Relaxed surfaces of MgCdSi2P4 (I-4)

Miller indices refer to the conventional cell with roughly a = 5.7 Å, c = 10.4 Å. A slab's termination, or an adsorbate's site, needn't be the most stable one. Unless it was free, the lattice is the bulk crystal's, which may come from another functional.

A (001) slab (6 Cd, 6 Mg, 24 P and 12 Si atoms), relaxed in r2SCAN with the first 20 atoms held:
48
Lattice="5.7019 0 0 0 11.4038 0 0 0 29.9118" pbc="T T F"
Si 2.851 0 12.367
Cd 0 2.851 12.367
Si 2.851 5.702 12.367
Cd 0 8.553 12.367
P 1.679 1.408 13.681
P 4.023 4.294 13.681
P 1.679 7.11 13.681
P 4.023 9.996 13.681
Mg 0 0 14.956
Si 2.851 2.851 14.956
Mg 0 5.702 14.956
Si 2.851 8.553 14.956
P 4.294 1.679 16.231
P 1.408 4.023 16.231
P 4.294 7.381 16.231
P 1.408 9.725 16.231
Cd 2.851 0 17.545
Si 0 2.851 17.545
Cd 2.851 5.702 17.545
Si 0 8.553 17.545
Cd 3.542 0.277 7.715
Si 5.163 2.369 7.945
P 4.543 4.4 8.309
P 0.533 7.792 8.298
P 1.281 1.318 8.662
P 4.818 9.529 8.747
Mg 2.666 8.432 9.611
Si 5.645 5.956 9.679
Mg 2.87 3.003 9.774
Si 0.097 11.213 9.916
P 4.29 1.121 11.007
P 1.372 4.656 10.989
P 4.16 6.933 11.047
P 1.552 10.123 11.135
P 1.129 7.135 18.788
P 1.235 1.505 18.921
P 4.58 4.231 18.879
P 4.543 9.985 18.879
Mg 2.784 8.486 20.027
Si 0.109 5.67 20.134
Si 5.679 0.087 20.156
Mg 2.81 3.041 20.332
P 3.887 6.46 21.224
P 4.175 1.146 21.462
P 1.224 10.102 21.496
P 2.003 5.188 21.577
Si 3.254 10.675 22.025
Cd 4.838 8.608 22.263

A (110) slab (5 Cd, 5 Mg, 20 P and 10 Si atoms), relaxed in r2SCAN with the first 16 atoms held:
40
Lattice="6.562 0 0 -1.6074 6.3621 0 0 0 32.8815" pbc="T T F"
P 0.335 2.506 13.213
Mg 0 0 13.405
Si 2.477 3.181 13.405
P 2.607 5.423 13.596
P 3.366 2.247 15.254
Si 3.281 0 15.421
Cd -0.804 3.181 15.421
P -0.484 5.73 15.587
P 2.812 5.687 17.245
Si 0 0 17.437
Mg 2.477 3.181 17.437
P 0.13 2.242 17.628
P -0.719 5.428 19.286
Cd 3.281 0 19.452
Si -0.804 3.181 19.452
P 3.601 2.548 19.619
P 3.27 2.34 6.924
P -0.569 5.911 7.417
Cd 5.462 3.374 7.674
Si 3.065 0.424 7.811
P 2.813 5.659 9.145
Si 0 0.029 9.346
Mg 2.477 3.136 9.261
P 0.138 2.26 9.605
P -0.736 5.447 11.216
Si 5.751 3.201 11.41
Cd 1.659 6.358 11.398
P 3.588 2.563 11.526
P 0.331 2.512 21.298
Si 2.473 3.208 21.45
Mg -1.598 6.344 21.472
P 2.595 5.45 21.669
P 3.363 2.269 23.288
Si 3.277 0.023 23.521
Cd -0.783 3.109 23.588
P -0.486 5.682 23.7
Si 6.343 0.454 25.062
Mg 2.244 3.371 25.239
P 2.721 5.908 25.437
P 0.054 2.354 25.971

A (102) slab (9 Cd, 9 Mg, 36 P and 18 Si atoms), relaxed in r2SCAN with the first 24 atoms held:
72
Lattice="5.7019 0 0 0 15.4033 0 0 0 30.0523" pbc="T T F"
P 4.294 9.061 12.939
Cd 0 3.11 13.124
P 4.023 5.061 13.126
Mg 0 6.961 13.124
Si 0 10.811 13.124
P 4.53 12.737 13.15
Si 0 14.662 13.124
P 4.259 0.984 13.28
P 1.443 14.652 14.856
Si 2.851 0.999 15.04
Si 2.851 4.85 15.04
Cd 2.851 8.701 15.04
P 1.172 10.652 15.043
Mg 2.851 12.552 15.04
P 1.679 2.925 15.066
P 1.408 6.575 15.196
P 4.294 4.839 16.772
P 4.023 0.839 16.959
Mg 0 2.739 16.957
Si 0 6.59 16.957
P 4.53 8.516 16.983
Si 0 10.441 16.957
Cd 0 14.292 16.957
P 4.259 12.166 17.113
P 1.338 7.765 6.943
P 0.925 3.644 7.149
P 1.615 11.329 7.19
P 1.275 14.905 7.467
Mg 2.408 5.572 7.661
Cd 2.497 1.788 7.752
Si 2.411 9.356 7.825
Si 2.491 13.169 8.019
Si 0.056 3.492 9.153
Cd 0.032 7.311 9.197
Mg 0.009 11.131 9.194
P 4.337 13.238 9.154
P 4.498 1.582 9.311
P 4.025 9.278 9.339
Si 5.663 15.082 9.281
P 4.259 5.204 9.384
P 1.405 3.49 11.007
Mg 2.838 1.407 11.234
Si 2.867 5.205 11.183
P 1.672 7.129 11.218
Si 2.845 9.049 11.239
P 1.154 14.889 11.2
P 1.386 10.77 11.335
Cd 2.807 12.91 11.263
P 1.437 10.453 18.702
Mg 2.799 8.327 18.801
Si 2.848 12.215 18.847
Si 2.868 0.641 18.896
Cd 2.844 4.444 18.856
P 1.141 6.41 18.896
P 1.656 14.124 18.931
P 1.376 2.338 19.036
P 4.314 0.623 20.646
P 4.485 4.268 20.843
Si 5.649 6.17 20.806
Cd 5.684 10.088 20.822
P 4.034 12.029 20.758
Si 0.062 2.37 20.916
P 4.27 7.983 20.889
Mg 0.043 13.941 20.95
Si 2.476 8.077 22.106
Mg 2.465 4.102 22.349
Si 2.411 11.886 22.257
Cd 2.43 0.293 22.378
P 1.256 6.338 22.627
P 0.927 2.248 22.922
P 1.592 9.92 22.908
P 1.348 13.483 23.137
